Relaxed crystal structures

CuIn2PSe2 (I-4m2), relaxed in HSE06+D3:
{"group": "I-4m2", "cell": {"a": 4.096, "c": 17.229}, "sites": [["Cu", "2a", 0, 0, 0], ["In", "4e", 0, 0, 0.3348], ["P", "2c", 0, 0.5, 0.25], ["Se", "4f", 0, 0.5, 0.5739]]}

In2Se5 (C2/m), relaxed in HSE06+D3:
{"group": "C2/m", "cell": {"a": 12.305, "b": 3.892, "c": 8.908, "beta": 123.19}, "sites": [["In", "4i", 0.3905, 0, 0.6128], ["Se", "2a", 0, 0, 0], ["Se", "4i", 0.1757, 0, 0.6167], ["Se", "4i", 0.3967, 0, 0.0886]]}

InSe (I4/mmm), relaxed in HSE06+D3:
{"group": "I4/mmm", "cell": {"a": 4.099, "c": 11.287}, "sites": [["In", "4e", 0, 0, 0.1226], ["Se", "4e", 0, 0, 0.3543]]}

InSe2 (C2/m), relaxed in HSE06+D3:
{"group": "C2/m", "cell": {"a": 7.223, "b": 3.863, "c": 10.759, "beta": 96.02}, "sites": [["In", "4i", 0.0155, 0, 0.2477], ["Se", "4i", 0.3207, 0, 0.8714], ["Se", "4i", 0.4015, 0, 0.4069]]}

Cu2Se3 (Fdd2), relaxed in HSE06+D3:
{"group": "Fdd2", "cell": {"a": 10.953, "b": 17.972, "c": 3.939}, "sites": [["Cu", "16b", 0.1095, 0.1973, 0], ["Se", "8a", 0, 0, 0.1237], ["Se", "16b", 0.061, 0.3258, 0.1671]]}

In4Se (I4/m), relaxed in HSE06+D3:
{"group": "I4/m", "cell": {"a": 8.141, "c": 3.641}, "sites": [["In", "8h", 0.2166, 0.4126, 0], ["Se", "2a", 0, 0, 0]]}

InSe3 (P1), relaxed in HSE06+D3:
{"group": "P1", "cell": {"a": 4.027, "b": 6.805, "c": 8.809, "alpha": 69.74, "beta": 79.33, "gamma": 77.6}, "sites": [["In", "1a", 0, 0, 0], ["In", "1a", 0.4448, 0.7047, 0.39], ["Se", "1a", 0.0337, 0.6304, 0.2178], ["Se", "1a", 0.0399, 0.0148, 0.7041], ["Se", "1a", 0.2942, 0.4554, 0.6784], ["Se", "1a", 0.3266, 0.1037, 0.349], ["Se", "1a", 0.3949, 0.221, 0.0593], ["Se", "1a", 0.8167, 0.7104, 0.7266]]}

In8Se (I4/mmm), relaxed in HSE06+D3:
{"group": "I4/mmm", "cell": {"a": 11.356, "c": 3.438}, "sites": [["In", "8h", 0.3445, 0.3445, 0], ["In", "8i", 0.3338, 0, 0], ["Se", "2a", 0, 0, 0]]}

CuP2 (P21/c), relaxed in HSE06+D3:
{"group": "P2_1/c", "cell": {"a": 5.731, "b": 4.726, "c": 7.399, "beta": 113}, "sites": [["Cu", "4e", 0.1422, 0.0372, 0.414], ["P", "4e", 0.2486, 0.7234, 0.697], ["P", "4e", 0.4055, 0.115, 0.0794]]}

Cu2InSe3 (Cc), relaxed in HSE06+D3:
{"group": "Cc", "cell": {"a": 6.914, "b": 11.905, "c": 6.828, "beta": 109.16}, "sites": [["Cu", "4a", 0, 0.0805, 0], ["Cu", "4a", 0.0125, 0.2474, 0.5009], ["In", "4a", 0.015, 0.4089, 0.0125], ["Se", "4a", 0.3676, 0.0922, 0.1122], ["Se", "4a", 0.3722, 0.265, 0.6361], ["Se", "4a", 0.4059, 0.4156, 0.1359]]}

CuIn3Se5 (P1), relaxed in HSE06+D3:
{"group": "P1", "cell": {"a": 5.662, "b": 6.981, "c": 6.998, "alpha": 80.22, "beta": 66.21, "gamma": 66.29}, "sites": [["Cu", "1a", 0, 0, 0], ["In", "1a", 0.4347, 0.3641, 0.7983], ["In", "1a", 0.6578, 0.5785, 0.1971], ["In", "1a", 0.8438, 0.7992, 0.5784], ["Se", "1a", 0.099, 0.2539, 0.1228], ["Se", "1a", 0.2753, 0.4527, 0.4814], ["Se", "1a", 0.4573, 0.7015, 0.8982], ["Se", "1a", 0.6418, 0.9201, 0.2925], ["Se", "1a", 0.9298, 0.0941, 0.6747]]}
